Relaxed structures from a DFT study of Mo on Ru's site at the coherent twin boundary on (10-11) in Ru (P63/mmc)

They can include metastable forms and reference structures, such as a clean host or a free molecule. Learned potentials proposed many of the starting structures, and made any amorphous part.

A guest at one site (MoRu251), relaxed in r2SCAN:
252
Lattice="0 -9.7272 0 9.465 4.8636 0 0 0 37.0777" pbc="T T T"
Ru 0 -4.649 0.801
Ru 2.704 -4.649 0.801
Ru 5.409 -4.648 0.802
Ru 8.113 -4.647 0.802
Ru 1.352 0.217 0.802
Ru 4.056 0.216 0.802
Ru 6.76 0.216 0.802
Ru 0 -7.268 1.143
Ru 2.704 -7.268 1.143
Ru 1.352 -2.404 1.142
Ru 4.056 -2.403 1.143
Ru 6.762 -2.403 1.141
Ru 5.407 2.461 1.141
Ru 8.113 2.461 1.143
Ru 4.056 -5.773 2.847
Ru 6.759 -5.773 2.85
Ru 0 -0.909 2.846
Ru 2.704 -0.909 2.846
Ru 5.41 -0.909 2.85
Ru 8.113 -0.909 2.847
Ru 1.352 -5.771 2.852
Ru 1.352 -8.396 3.196
Ru 2.706 -3.529 3.194
Ru 5.407 -3.531 3.197
Ru 8.111 -3.53 3.195
Ru 4.058 1.334 3.195
Ru 6.763 1.333 3.197
Ru 9.464 1.335 3.194
Ru -0.001 -6.909 4.915
Ru 2.705 -6.909 4.915
Ru 5.409 -6.906 4.917
Ru 1.352 -2.044 4.918
Ru 4.055 -2.044 4.913
Ru 6.76 -2.042 4.917
Ru 8.114 2.82 4.913
Ru 1.352 -4.66 5.244
Ru 4.057 -4.655 5.235
Ru 6.764 -4.66 5.238
Ru 9.459 -4.669 5.235
Ru 2.71 0.195 5.235
Ru 5.405 0.204 5.238
Ru 8.112 0.208 5.235
Ru 1.352 -8.03 6.937
Ru 0 -3.168 6.94
Ru 2.704 -3.168 6.94
Ru 5.409 -3.169 6.936
Ru 8.114 -3.166 6.94
Ru 4.055 1.697 6.94
Ru 6.76 1.695 6.936
Ru 2.724 -5.74 7.318
Ru 5.412 -5.748 7.328
Ru 1.352 -0.882 7.335
Ru 4.056 -0.882 7.32
Ru 6.757 -0.885 7.328
Ru 9.445 -0.876 7.318
Ru 8.114 3.982 7.32
Mo 1.352 -6.958 9.217
Ru 4.071 -6.94 9.217
Ru 1.352 -4.3 9.217
Ru 4.051 -4.328 9.217
Ru 6.759 -4.32 9.217
Ru 9.455 -4.322 9.217
Ru 2.711 -2.081 9.217
Ru 5.396 -2.081 9.217
Ru 8.098 -2.077 9.217
Ru 2.714 0.541 9.217
Ru 5.411 0.544 9.217
Ru 8.118 0.535 9.217
Ru 6.773 2.783 9.217
Ru 9.458 2.783 9.217
Ru 2.724 -5.74 11.115
Ru 5.412 -5.748 11.105
Ru 1.352 -0.882 11.099
Ru 4.056 -0.882 11.113
Ru 6.757 -0.885 11.105
Ru 9.445 -0.876 11.115
Ru 8.114 3.982 11.113
Ru 1.352 -8.03 11.496
Ru 0 -3.168 11.493
Ru 2.704 -3.168 11.493
Ru 5.409 -3.169 11.497
Ru 8.114 -3.166 11.494
Ru 4.055 1.697 11.494
Ru 6.76 1.695 11.497
Ru 1.352 -4.66 13.19
Ru 4.057 -4.655 13.199
Ru 6.764 -4.66 13.195
Ru 9.459 -4.669 13.199
Ru 2.71 0.195 13.199
Ru 5.405 0.204 13.195
Ru 8.112 0.208 13.199
Ru -0.001 -6.909 13.518
Ru 2.705 -6.909 13.518
Ru 5.409 -6.906 13.517
Ru 1.352 -2.044 13.515
Ru 4.055 -2.044 13.521
Ru 6.76 -2.042 13.517
Ru 8.114 2.82 13.521
Ru 1.352 -8.396 15.237
Ru 2.706 -3.529 15.239
Ru 5.407 -3.531 15.236
Ru 8.111 -3.53 15.238
Ru 4.058 1.334 15.238
Ru 6.763 1.333 15.236
Ru 9.464 1.335 15.239
Ru 1.352 -5.771 15.581
Ru 4.056 -5.773 15.586
Ru 6.759 -5.773 15.584
Ru 0 -0.909 15.587
Ru 2.704 -0.909 15.587
Ru 5.41 -0.909 15.584
Ru 8.113 -0.909 15.586
Ru 0 -7.268 17.29
Ru 2.704 -7.268 17.29
Ru 1.352 -2.404 17.292
Ru 4.056 -2.403 17.291
Ru 6.762 -2.403 17.293
Ru 5.407 2.461 17.293
Ru 8.113 2.461 17.291
Ru 0 -4.649 17.633
Ru 2.704 -4.649 17.633
Ru 5.409 -4.648 17.631
Ru 8.113 -4.647 17.632
Ru 1.352 0.217 17.632
Ru 4.056 0.216 17.632
Ru 6.76 0.216 17.631
Ru 1.352 -6.138 19.346
Ru 4.057 -6.138 19.344
Ru 6.761 -6.138 19.345
Ru 0 -1.275 19.345
Ru 2.704 -1.275 19.345
Ru 5.408 -1.274 19.345
Ru 8.112 -1.275 19.344
Ru 0 -8.383 19.687
Ru 1.352 -3.519 19.687
Ru 4.056 -3.519 19.686
Ru 6.761 -3.519 19.687
Ru 2.704 1.345 19.687
Ru 5.409 1.345 19.687
Ru 8.113 1.344 19.686
Ru 0 -5.014 21.393
Ru 2.704 -5.014 21.393
Ru 5.408 -5.014 21.393
Ru 8.113 -5.014 21.393
Ru 1.352 -0.15 21.393
Ru 4.056 -0.151 21.393
Ru 6.761 -0.15 21.393
Ru 1.352 -7.256 21.739
Ru 4.056 -7.256 21.739
Ru 0 -2.392 21.739
Ru 2.704 -2.392 21.739
Ru 5.408 -2.392 21.74
Ru 8.113 -2.392 21.739
Ru 6.761 2.471 21.74
Ru 0 -8.742 23.46
Ru 1.352 -3.878 23.46
Ru 4.056 -3.878 23.46
Ru 6.761 -3.878 23.46
Ru 2.704 0.985 23.46
Ru 5.409 0.985 23.46
Ru 8.113 0.985 23.46
Ru 0 -6.125 23.78
Ru 2.704 -6.125 23.78
Ru 5.408 -6.125 23.781
Ru 1.352 -1.261 23.781
Ru 4.057 -1.261 23.78
Ru 6.761 -1.261 23.781
Ru 8.113 3.603 23.78
Ru 1.352 -7.614 25.479
Ru 4.056 -7.615 25.479
Ru 0 -2.751 25.479
Ru 2.704 -2.751 25.479
Ru 5.409 -2.751 25.479
Ru 8.113 -2.751 25.479
Ru 6.761 2.113 25.479
Ru 1.352 -5.036 25.87
Ru 4.056 -5.036 25.869
Ru 6.761 -5.036 25.869
Ru 0 -0.173 25.869
Ru 2.704 -0.173 25.869
Ru 5.408 -0.173 25.869
Ru 8.113 -0.173 25.869
Ru 1.352 -8.706 27.756
Ru 0 -6.466 27.756
Ru 2.704 -6.466 27.756
Ru 5.409 -6.466 27.756
Ru 0 -3.843 27.756
Ru 2.704 -3.843 27.756
Ru 5.408 -3.843 27.756
Ru 8.113 -3.842 27.756
Ru 1.352 -1.602 27.756
Ru 4.056 -1.602 27.756
Ru 6.761 -1.603 27.756
Ru 4.056 1.021 27.756
Ru 6.761 1.021 27.756
Ru 8.113 3.261 27.756
Ru 1.352 -5.036 29.641
Ru 4.056 -5.036 29.642
Ru 6.761 -5.036 29.642
Ru 0 -0.173 29.642
Ru 2.704 -0.173 29.642
Ru 5.408 -0.173 29.642
Ru 8.113 -0.173 29.642
Ru 1.352 -7.614 30.032
Ru 4.056 -7.615 30.032
Ru 0 -2.751 30.032
Ru 2.704 -2.751 30.032
Ru 5.409 -2.751 30.032
Ru 8.113 -2.751 30.032
Ru 6.761 2.113 30.032
Ru 0 -6.125 31.731
Ru 2.704 -6.125 31.731
Ru 5.408 -6.125 31.731
Ru 1.352 -1.261 31.73
Ru 4.057 -1.261 31.731
Ru 6.761 -1.261 31.731
Ru 8.113 3.603 31.731
Ru 0 -8.742 32.051
Ru 1.352 -3.878 32.051
Ru 4.056 -3.878 32.051
Ru 6.761 -3.878 32.051
Ru 2.704 0.985 32.051
Ru 5.409 0.985 32.051
Ru 8.113 0.985 32.051
Ru 1.352 -7.256 33.772
Ru 4.056 -7.256 33.772
Ru 0 -2.392 33.772
Ru 2.704 -2.392 33.772
Ru 5.408 -2.392 33.772
Ru 8.113 -2.392 33.772
Ru 6.761 2.471 33.772
Ru 0 -5.014 34.118
Ru 2.704 -5.014 34.118
Ru 5.408 -5.014 34.118
Ru 8.113 -5.014 34.118
Ru 1.352 -0.15 34.118
Ru 4.056 -0.151 34.118
Ru 6.761 -0.15 34.118
Ru 0 -8.383 35.825
Ru 1.352 -3.519 35.825
Ru 4.056 -3.519 35.825
Ru 6.761 -3.519 35.824
Ru 2.704 1.345 35.825
Ru 5.409 1.345 35.824
Ru 8.113 1.344 35.825
Ru 1.352 -6.138 36.165
Ru 4.057 -6.138 36.167
Ru 6.761 -6.138 36.166
Ru 0 -1.275 36.166
Ru 2.704 -1.275 36.166
Ru 5.408 -1.274 36.166
Ru 8.112 -1.275 36.167

A guest at one site (MoRu251), relaxed in r2SCAN:
252
Lattice="0 -9.7272 0 9.465 4.8636 0 0 0 37.0777" pbc="T T T"
Ru 0 -4.648 0.801
Ru 2.704 -4.648 0.8
Ru 5.409 -4.648 0.801
Ru 8.114 -4.648 0.8
Ru 1.352 0.216 0.802
Ru 4.056 0.216 0.802
Ru 6.76 0.216 0.8
Ru 0 -7.267 1.142
Ru 2.704 -7.266 1.142
Ru 1.352 -2.403 1.142
Ru 4.056 -2.403 1.142
Ru 6.762 -2.404 1.142
Ru 5.408 2.46 1.142
Ru 8.112 2.46 1.142
Ru 1.353 -5.771 2.848
Ru 4.056 -5.771 2.848
Ru -0.001 -0.909 2.848
Ru 2.704 -0.908 2.85
Ru 5.409 -0.909 2.848
Ru 6.76 -5.774 2.852
Ru 8.114 -0.91 2.852
Ru 1.352 -8.393 3.196
Ru 0 -3.531 3.194
Ru 2.704 -3.531 3.195
Ru 5.409 -3.531 3.194
Ru 8.11 -3.531 3.194
Ru 4.057 1.334 3.196
Ru 6.763 1.333 3.194
Ru 2.704 -6.905 4.919
Ru 5.414 -6.905 4.912
Ru 1.354 -2.047 4.91
Ru 4.055 -2.047 4.91
Ru 6.759 -2.045 4.915
Ru 9.46 -2.042 4.912
Ru 8.115 2.818 4.915
Ru 0.001 -9.523 5.237
Ru 1.351 -4.661 5.238
Ru 4.058 -4.661 5.238
Ru 6.764 -4.66 5.238
Ru 2.704 0.204 5.24
Ru 5.407 0.204 5.237
Ru 8.109 0.204 5.238
Ru 1.354 -8.029 6.933
Ru 0 -3.175 6.942
Ru 2.704 -3.159 6.934
Ru 5.409 -3.175 6.942
Ru 8.115 -3.17 6.94
Ru 4.055 1.698 6.933
Ru 6.758 1.694 6.94
Ru 2.704 -5.751 7.334
Ru 0 -5.748 7.324
Ru 5.408 -5.748 7.324
Ru 1.344 -0.887 7.318
Ru 4.065 -0.887 7.318
Ru 6.762 -0.886 7.328
Ru 8.112 3.978 7.328
Ru 1.349 -6.939 9.217
Ru 4.06 -6.939 9.217
Ru 1.335 -4.315 9.217
Ru 4.073 -4.315 9.217
Ru 6.746 -4.315 9.217
Ru 9.456 -4.322 9.217
Ru 0.005 -2.07 9.217
Ru 2.704 -2.097 9.217
Ru 5.404 -2.07 9.217
Ru 8.113 -2.077 9.217
Mo 2.704 0.541 9.217
Ru 5.417 0.542 9.217
Ru 8.127 0.548 9.217
Ru 6.761 2.787 9.217
Ru 2.704 -5.751 11.1
Ru 0 -5.748 11.11
Ru 5.408 -5.748 11.11
Ru 1.344 -0.887 11.115
Ru 4.065 -0.887 11.115
Ru 6.762 -0.886 11.106
Ru 8.112 3.978 11.106
Ru 1.354 -8.029 11.501
Ru 0 -3.175 11.491
Ru 2.704 -3.159 11.5
Ru 5.409 -3.175 11.491
Ru 8.115 -3.17 11.494
Ru 4.055 1.698 11.501
Ru 6.758 1.694 11.494
Ru 0.001 -9.523 13.197
Ru 1.351 -4.661 13.196
Ru 4.058 -4.661 13.196
Ru 6.764 -4.66 13.195
Ru 2.704 0.204 13.193
Ru 5.407 0.204 13.197
Ru 8.109 0.204 13.195
Ru 2.704 -6.905 13.514
Ru 5.414 -6.905 13.521
Ru 1.354 -2.047 13.523
Ru 4.055 -2.047 13.523
Ru 6.759 -2.045 13.518
Ru 9.46 -2.042 13.521
Ru 8.115 2.818 13.518
Ru 1.352 -8.393 15.237
Ru 0 -3.531 15.239
Ru 2.704 -3.531 15.238
Ru 5.409 -3.531 15.239
Ru 8.11 -3.531 15.239
Ru 4.057 1.334 15.237
Ru 6.763 1.333 15.239
Ru 1.353 -5.771 15.586
Ru 4.056 -5.771 15.586
Ru 6.76 -5.774 15.582
Ru -0.001 -0.909 15.586
Ru 2.704 -0.908 15.584
Ru 5.409 -0.909 15.586
Ru 8.114 -0.91 15.582
Ru 0 -7.267 17.291
Ru 2.704 -7.266 17.291
Ru 1.352 -2.403 17.291
Ru 4.056 -2.403 17.291
Ru 6.762 -2.404 17.291
Ru 5.408 2.46 17.291
Ru 8.112 2.46 17.291
Ru 0 -4.648 17.632
Ru 2.704 -4.648 17.633
Ru 5.409 -4.648 17.632
Ru 8.114 -4.648 17.633
Ru 1.352 0.216 17.632
Ru 4.056 0.216 17.632
Ru 6.76 0.216 17.633
Ru 1.352 -6.138 19.345
Ru 4.057 -6.138 19.345
Ru 6.761 -6.138 19.345
Ru 0 -1.274 19.345
Ru 2.704 -1.274 19.345
Ru 5.408 -1.274 19.345
Ru 8.113 -1.274 19.345
Ru 0 -8.383 19.686
Ru 1.352 -3.519 19.686
Ru 4.056 -3.519 19.686
Ru 6.76 -3.519 19.687
Ru 2.704 1.345 19.687
Ru 5.409 1.345 19.686
Ru 8.113 1.345 19.687
Ru 0 -5.014 21.393
Ru 2.704 -5.014 21.393
Ru 5.408 -5.014 21.393
Ru 8.113 -5.014 21.393
Ru 6.761 -0.15 21.393
Ru 1.352 -0.15 21.393
Ru 4.057 -0.15 21.393
Ru 1.352 -7.256 21.739
Ru 4.056 -7.256 21.739
Ru 0 -2.392 21.739
Ru 2.704 -2.392 21.74
Ru 5.409 -2.392 21.739
Ru 8.113 -2.392 21.74
Ru 6.76 2.472 21.74
Ru 0 -8.742 23.46
Ru 1.352 -3.878 23.46
Ru 4.057 -3.878 23.46
Ru 6.761 -3.878 23.46
Ru 2.704 0.986 23.46
Ru 5.408 0.985 23.46
Ru 8.113 0.986 23.46
Ru 0 -6.124 23.78
Ru 2.704 -6.124 23.781
Ru 5.409 -6.124 23.78
Ru 1.352 -1.261 23.78
Ru 4.056 -1.261 23.78
Ru 6.761 -1.261 23.781
Ru 8.113 3.603 23.781
Ru 1.352 -7.614 25.479
Ru 4.057 -7.614 25.479
Ru 0 -2.751 25.479
Ru 2.704 -2.75 25.479
Ru 5.408 -2.751 25.479
Ru 8.113 -2.751 25.479
Ru 6.761 2.113 25.479
Ru 1.352 -5.036 25.869
Ru 4.056 -5.036 25.869
Ru 6.761 -5.036 25.869
Ru 0 -0.173 25.869
Ru 2.704 -0.173 25.87
Ru 5.409 -0.173 25.869
Ru 8.113 -0.173 25.869
Ru 1.352 -8.706 27.756
Ru 0 -6.466 27.756
Ru 2.704 -6.466 27.756
Ru 5.408 -6.466 27.756
Ru 0 -3.842 27.756
Ru 2.704 -3.842 27.756
Ru 5.408 -3.842 27.756
Ru 8.113 -3.842 27.756
Ru 1.352 -1.602 27.756
Ru 4.056 -1.602 27.756
Ru 6.761 -1.602 27.756
Ru 4.056 1.021 27.756
Ru 6.761 1.021 27.756
Ru 8.113 3.261 27.756
Ru 1.352 -5.036 29.642
Ru 4.056 -5.036 29.642
Ru 6.761 -5.036 29.642
Ru 0 -0.173 29.642
Ru 2.704 -0.173 29.641
Ru 5.409 -0.173 29.642
Ru 8.113 -0.173 29.642
Ru 1.352 -7.614 30.032
Ru 4.057 -7.614 30.032
Ru 0 -2.751 30.032
Ru 2.704 -2.75 30.032
Ru 5.408 -2.751 30.032
Ru 8.113 -2.751 30.032
Ru 6.761 2.113 30.032
Ru 0 -6.124 31.731
Ru 2.704 -6.124 31.73
Ru 5.409 -6.124 31.731
Ru 1.352 -1.261 31.731
Ru 4.056 -1.261 31.731
Ru 6.761 -1.261 31.731
Ru 8.113 3.603 31.731
Ru 0 -8.742 32.051
Ru 1.352 -3.878 32.051
Ru 4.057 -3.878 32.051
Ru 6.761 -3.878 32.051
Ru 2.704 0.986 32.051
Ru 5.408 0.985 32.051
Ru 8.113 0.986 32.051
Ru 1.352 -7.256 33.772
Ru 4.056 -7.256 33.772
Ru 0 -2.392 33.772
Ru 2.704 -2.392 33.772
Ru 5.409 -2.392 33.772
Ru 8.113 -2.392 33.772
Ru 6.76 2.472 33.772
Ru 0 -5.014 34.118
Ru 2.704 -5.014 34.118
Ru 5.408 -5.014 34.118
Ru 8.113 -5.014 34.118
Ru 6.761 -0.15 34.118
Ru 1.352 -0.15 34.118
Ru 4.057 -0.15 34.118
Ru 0 -8.383 35.825
Ru 1.352 -3.519 35.825
Ru 4.056 -3.519 35.825
Ru 6.76 -3.519 35.824
Ru 2.704 1.345 35.824
Ru 5.409 1.345 35.825
Ru 8.113 1.345 35.824
Ru 1.352 -6.138 36.166
Ru 4.057 -6.138 36.166
Ru 6.761 -6.138 36.166
Ru 0 -1.274 36.166
Ru 2.704 -1.274 36.166
Ru 5.408 -1.274 36.166
Ru 8.113 -1.274 36.166

A guest at one site (MoRu251), relaxed in r2SCAN:
252
Lattice="0 -9.7272 0 9.465 4.8636 0 0 0 37.0777" pbc="T T T"
Ru 0 -4.647 0.799
Ru 2.704 -4.648 0.803
Ru 5.409 -4.647 0.799
Ru 8.112 -4.649 0.801
Ru 1.352 0.216 0.799
Ru 4.056 0.216 0.799
Ru 6.761 0.215 0.801
Ru 2.704 -7.268 1.142
Ru 1.352 -2.403 1.141
Ru 4.057 -2.403 1.141
Ru 6.759 -2.404 1.144
Ru 9.464 -2.403 1.141
Ru 5.41 2.461 1.141
Ru 8.114 2.46 1.144
Ru 1.351 -5.773 2.849
Ru 4.057 -5.773 2.849
Ru 6.76 -5.77 2.85
Ru 0 -0.906 2.848
Ru 5.408 -0.906 2.848
Ru 8.113 -0.907 2.85
Ru 2.704 -0.908 2.852
Ru 1.348 -8.398 3.194
Ru 2.704 -3.526 3.197
Ru 5.411 -3.525 3.19
Ru 8.115 -3.529 3.196
Ru 4.061 1.329 3.194
Ru 6.758 1.334 3.196
Ru 9.462 1.338 3.19
Ru 0.003 -6.908 4.92
Ru 2.704 -6.909 4.912
Ru 5.406 -6.908 4.92
Ru 1.352 -2.041 4.917
Ru 4.057 -2.041 4.917
Ru 6.761 -2.046 4.917
Ru 8.113 2.818 4.917
Ru 1.341 -4.658 5.235
Ru 4.067 -4.658 5.235
Ru 6.758 -4.661 5.239
Ru 9.464 -4.662 5.229
Ru 2.704 0.212 5.247
Ru 5.41 0.201 5.229
Ru 8.116 0.202 5.239
Ru 1.34 -8.039 6.944
Ru 0.001 -3.172 6.94
Ru 2.704 -3.159 6.938
Ru 5.408 -3.172 6.94
Ru 8.111 -3.171 6.938
Ru 4.068 1.688 6.944
Ru 6.762 1.692 6.938
Mo 2.704 -5.732 7.322
Ru 5.421 -5.746 7.322
Ru 1.345 -0.886 7.334
Ru 4.064 -0.886 7.334
Ru 6.752 -0.885 7.33
Ru 9.453 -0.882 7.322
Ru 8.121 3.979 7.33
Ru 0.001 -9.186 9.217
Ru 1.349 -6.947 9.226
Ru 4.059 -6.947 9.226
Ru 1.354 -4.313 9.232
Ru 4.054 -4.313 9.232
Ru 6.761 -4.32 9.217
Ru 2.704 -2.075 9.219
Ru 5.411 -2.079 9.218
Ru 8.112 -2.081 9.217
Ru 5.407 0.541 9.217
Ru 8.112 0.544 9.217
Ru 2.704 0.552 9.216
Ru 6.761 2.783 9.217
Ru 9.463 2.785 9.218
Ru 2.704 -5.747 11.101
Ru 5.411 -5.747 11.107
Ru 1.354 -0.887 11.107
Ru 4.055 -0.887 11.107
Ru 6.763 -0.887 11.108
Ru 9.462 -0.883 11.107
Ru 8.11 3.977 11.108
Ru 1.354 -8.037 11.503
Ru 2.704 -3.169 11.492
Ru 5.412 -3.167 11.5
Ru 8.114 -3.172 11.497
Ru 4.055 1.69 11.503
Ru 6.759 1.692 11.497
Ru 9.462 1.696 11.5
Ru 1.353 -4.66 13.196
Ru 4.056 -4.66 13.196
Ru 6.762 -4.663 13.197
Ru 9.463 -4.661 13.197
Ru 2.704 0.204 13.195
Ru 5.41 0.203 13.197
Ru 8.111 0.201 13.197
Ru 0 -6.907 13.518
Ru 2.704 -6.906 13.517
Ru 5.409 -6.907 13.518
Ru 1.352 -2.042 13.519
Ru 4.056 -2.042 13.519
Ru 6.76 -2.046 13.515
Ru 8.114 2.818 13.515
Ru 1.352 -8.393 15.238
Ru 0.001 -3.53 15.238
Ru 2.704 -3.529 15.237
Ru 5.408 -3.53 15.238
Ru 8.112 -3.53 15.238
Ru 4.057 1.334 15.238
Ru 6.761 1.334 15.238
Ru 1.352 -5.772 15.584
Ru 4.056 -5.772 15.584
Ru 6.76 -5.771 15.585
Ru 0 -0.908 15.584
Ru 2.704 -0.908 15.583
Ru 5.409 -0.908 15.584
Ru 8.113 -0.908 15.585
Ru 0 -7.267 17.291
Ru 2.704 -7.267 17.291
Ru 1.352 -2.404 17.291
Ru 4.057 -2.404 17.291
Ru 6.761 -2.403 17.29
Ru 5.408 2.461 17.291
Ru 8.113 2.46 17.29
Ru 0 -4.648 17.632
Ru 2.704 -4.647 17.632
Ru 5.409 -4.648 17.632
Ru 8.113 -4.648 17.632
Ru 1.352 0.216 17.632
Ru 4.056 0.216 17.632
Ru 6.76 0.216 17.632
Ru 1.352 -6.138 19.345
Ru 4.057 -6.138 19.345
Ru 6.761 -6.138 19.345
Ru 0 -1.274 19.345
Ru 2.704 -1.274 19.345
Ru 5.408 -1.274 19.345
Ru 8.113 -1.274 19.345
Ru 0 -8.382 19.686
Ru 1.352 -3.519 19.686
Ru 4.056 -3.519 19.686
Ru 6.76 -3.519 19.686
Ru 2.704 1.345 19.686
Ru 5.408 1.345 19.686
Ru 8.113 1.345 19.686
Ru 0 -5.014 21.392
Ru 2.704 -5.014 21.392
Ru 5.408 -5.014 21.392
Ru 8.113 -5.014 21.392
Ru 1.352 -0.15 21.392
Ru 4.057 -0.15 21.392
Ru 6.761 -0.15 21.392
Ru 1.352 -7.256 21.739
Ru 4.056 -7.256 21.739
Ru 0 -2.392 21.739
Ru 2.704 -2.392 21.739
Ru 5.409 -2.392 21.739
Ru 8.113 -2.392 21.739
Ru 6.761 2.471 21.739
Ru 0 -8.742 23.459
Ru 1.352 -3.878 23.459
Ru 4.056 -3.878 23.459
Ru 6.761 -3.878 23.459
Ru 2.704 0.986 23.459
Ru 5.408 0.986 23.459
Ru 8.113 0.986 23.459
Ru 0 -6.124 23.78
Ru 2.704 -6.124 23.78
Ru 5.409 -6.124 23.78
Ru 1.352 -1.261 23.78
Ru 4.056 -1.261 23.78
Ru 6.761 -1.261 23.78
Ru 8.113 3.603 23.78
Ru 1.352 -7.614 25.479
Ru 4.056 -7.614 25.479
Ru 0 -2.751 25.478
Ru 2.704 -2.751 25.479
Ru 5.408 -2.751 25.478
Ru 8.113 -2.751 25.479
Ru 6.761 2.113 25.479
Ru 1.352 -5.036 25.869
Ru 4.056 -5.036 25.869
Ru 6.761 -5.036 25.869
Ru 0 -0.173 25.869
Ru 2.704 -0.172 25.869
Ru 5.409 -0.173 25.869
Ru 8.113 -0.173 25.869
Ru 1.352 -8.706 27.755
Ru 0 -6.466 27.755
Ru 2.704 -6.466 27.755
Ru 5.409 -6.466 27.755
Ru 0 -3.842 27.755
Ru 2.704 -3.842 27.755
Ru 5.409 -3.842 27.755
Ru 8.113 -3.842 27.755
Ru 1.352 -1.602 27.755
Ru 4.056 -1.602 27.755
Ru 6.761 -1.602 27.755
Ru 4.057 1.021 27.755
Ru 6.761 1.021 27.755
Ru 8.113 3.261 27.755
Ru 1.352 -5.036 29.641
Ru 4.056 -5.036 29.641
Ru 6.761 -5.036 29.641
Ru 0 -0.173 29.641
Ru 2.704 -0.173 29.641
Ru 5.409 -0.173 29.641
Ru 8.113 -0.173 29.641
Ru 1.352 -7.615 30.032
Ru 4.056 -7.615 30.032
Ru 0 -2.751 30.031
Ru 2.704 -2.751 30.031
Ru 5.409 -2.751 30.031
Ru 8.113 -2.751 30.031
Ru 6.761 2.113 30.031
Ru 0 -6.124 31.73
Ru 2.704 -6.124 31.73
Ru 5.409 -6.124 31.73
Ru 1.352 -1.261 31.73
Ru 4.056 -1.261 31.73
Ru 6.761 -1.261 31.73
Ru 8.113 3.603 31.73
Ru 0 -8.742 32.051
Ru 1.352 -3.878 32.051
Ru 4.056 -3.878 32.051
Ru 6.761 -3.878 32.051
Ru 2.704 0.986 32.05
Ru 5.409 0.985 32.051
Ru 8.113 0.986 32.051
Ru 1.352 -7.256 33.771
Ru 4.056 -7.256 33.771
Ru 0 -2.392 33.771
Ru 2.704 -2.392 33.771
Ru 5.409 -2.392 33.771
Ru 8.113 -2.392 33.771
Ru 6.761 2.472 33.771
Ru 0 -5.014 34.118
Ru 2.704 -5.014 34.117
Ru 5.409 -5.014 34.118
Ru 8.113 -5.014 34.117
Ru 1.352 -0.15 34.118
Ru 4.057 -0.15 34.118
Ru 6.761 -0.15 34.117
Ru 0 -8.382 35.825
Ru 1.353 -3.52 35.824
Ru 4.056 -3.52 35.824
Ru 6.761 -3.519 35.825
Ru 2.704 1.345 35.824
Ru 5.409 1.345 35.825
Ru 8.113 1.345 35.825
Ru 1.352 -6.138 36.166
Ru 4.056 -6.138 36.166
Ru 6.76 -6.138 36.164
Ru 0 -1.275 36.166
Ru 2.704 -1.275 36.164
Ru 5.408 -1.275 36.166
Ru 8.114 -1.274 36.164
